Relaxed structures: P-6m2 TaN(10-11) on R-3m MoB2(10-14)

2 cells of TaN(10-11) on 1 of MoB2(10-14), with [1-210] along [1-210]; the film is strained by +2.7% and +1.4% in the plane and −0.8% along its normal. The learned potential PET-MAD placed the film on the substrate, for up to three pairs of terminations. DFT then relaxed up to 6 Å on each side of the interface, with the rest of the substrate held and the rest of the film rigid, and the same atoms of each slab alone.

The interface (20 B, 10 Mo, 14 N and 14 Ta atoms), relaxed in r2SCAN+rVV10:
58
Lattice="3.0095 0 0 0 7.7869 0 0 0 38.4" pbc="T T F"
B 0 2.348 7.404
Mo 1.504 0.636 7.496
B 3.008 6.716 7.571
B 1.505 2.852 7.973
B 1.502 6.286 8.219
Mo 0.001 4.539 8.356
B 1.503 7.708 9.631
Mo 0.001 1.704 9.687
B 1.504 3.507 9.72
B 3.008 3.865 10.526
Mo 1.505 5.695 10.619
B 3.009 7.494 10.681
B 0 1.071 11.942
Mo 1.505 2.881 12.01
B 0 4.708 12.069
B 1.505 5.056 12.877
B 1.505 0.895 13.004
Mo 0 6.882 12.96
B 1.505 2.214 14.253
Mo 0 4.055 14.312
B 1.505 5.885 14.439
Mo 1.505 0.265 15.349
B 0 2.047 15.267
B 0 6.239 15.257
B 0 3.409 16.499
Mo 1.505 5.163 16.627
B 0 6.958 16.918
B 1.505 3.095 17.296
Mo 0.001 1.404 17.553
B 1.505 7.38 17.674
Ta 0.001 6.846 19.423
Ta 1.506 3.088 19.52
N 0.001 1.34 19.791
N 1.506 5.207 19.943
Ta 1.506 0.815 21.331
Ta 0.001 4.734 21.398
N 1.506 3.033 21.731
N 0.001 6.961 21.674
Ta 0.001 2.522 23.263
Ta 1.506 6.436 23.263
N 1.506 0.867 23.569
N 0.001 4.757 23.591
Ta 0.001 0.34 25.145
Ta 1.506 4.234 25.145
N 0.003 2.573 25.465
N 1.508 6.466 25.465
Ta 1.506 2.044 27.029
Ta 0.001 5.938 27.029
N 0.002 0.396 27.319
N 1.507 4.289 27.319
Ta 0.001 3.758 28.918
Ta 1.506 7.652 28.918
N 1.508 2.089 29.223
N 0.003 5.983 29.223
Ta 0.004 1.483 30.772
Ta 1.509 5.377 30.772
N 1.508 0.017 31.027
N 0.003 3.91 31.027

The slab of R-3m MoB2(10-14) alone (20 B and 10 Mo atoms), relaxed in r2SCAN+rVV10:
30
Lattice="3.0095 0 0 0 7.7869 0 0 0 24" pbc="T T F"
B 0 2.348 6.936
Mo 1.504 0.636 7.028
B 3.008 6.716 7.103
B 1.505 2.852 7.505
B 1.502 6.286 7.751
Mo 0.001 4.539 7.888
Mo 0.001 1.704 9.219
B 1.503 7.708 9.163
B 1.504 3.507 9.252
B 3.008 3.865 10.058
Mo 1.505 5.695 10.151
B 3.009 7.494 10.213
B 0 1.071 11.474
Mo 1.505 2.881 11.542
B 0 4.708 11.601
B 1.505 5.075 12.396
B 1.505 0.901 12.538
Mo 0 6.879 12.472
B 1.505 2.24 13.801
Mo 0 4.051 13.831
B 1.505 5.87 13.964
Mo 1.505 0.263 14.785
B 0 6.266 14.763
B 0 2.052 14.851
Mo 1.505 5.242 16.116
B 0 3.466 16.238
B 0 6.898 16.583
B 1.505 3.068 16.934
Mo 0 1.365 16.976
B 1.505 7.419 17.104

The strained slab of P-6m2 TaN(10-11) alone (14 N and 14 Ta atoms), relaxed in r2SCAN+rVV10:
28
Lattice="3.0095 0 0 0 7.7869 0 0 0 25.6" pbc="T T F"
Ta 1.51 3.015 7.03
Ta 0.005 6.908 7.03
N 0.005 1.264 7.363
N 1.51 5.157 7.363
Ta 1.51 0.793 8.867
Ta 0.005 4.687 8.867
N 1.51 3.008 9.172
N 0.005 6.901 9.172
Ta 0.005 2.493 10.761
Ta 1.51 6.386 10.761
N 1.51 0.825 11.076
N 0.005 4.719 11.076
Ta 0.005 0.297 12.641
Ta 1.509 4.19 12.641
N 0.006 2.53 12.961
N 1.511 6.423 12.961
Ta 1.509 2.001 14.525
Ta 0.004 5.894 14.525
N 0.006 0.352 14.815
N 1.511 4.246 14.815
Ta 0.005 3.715 16.414
Ta 1.51 7.608 16.414
N 1.511 2.046 16.719
N 0.006 5.939 16.719
Ta 0.007 1.44 18.267
Ta 1.512 5.333 18.267
N 0.007 3.867 18.523
N 1.512 7.76 18.523
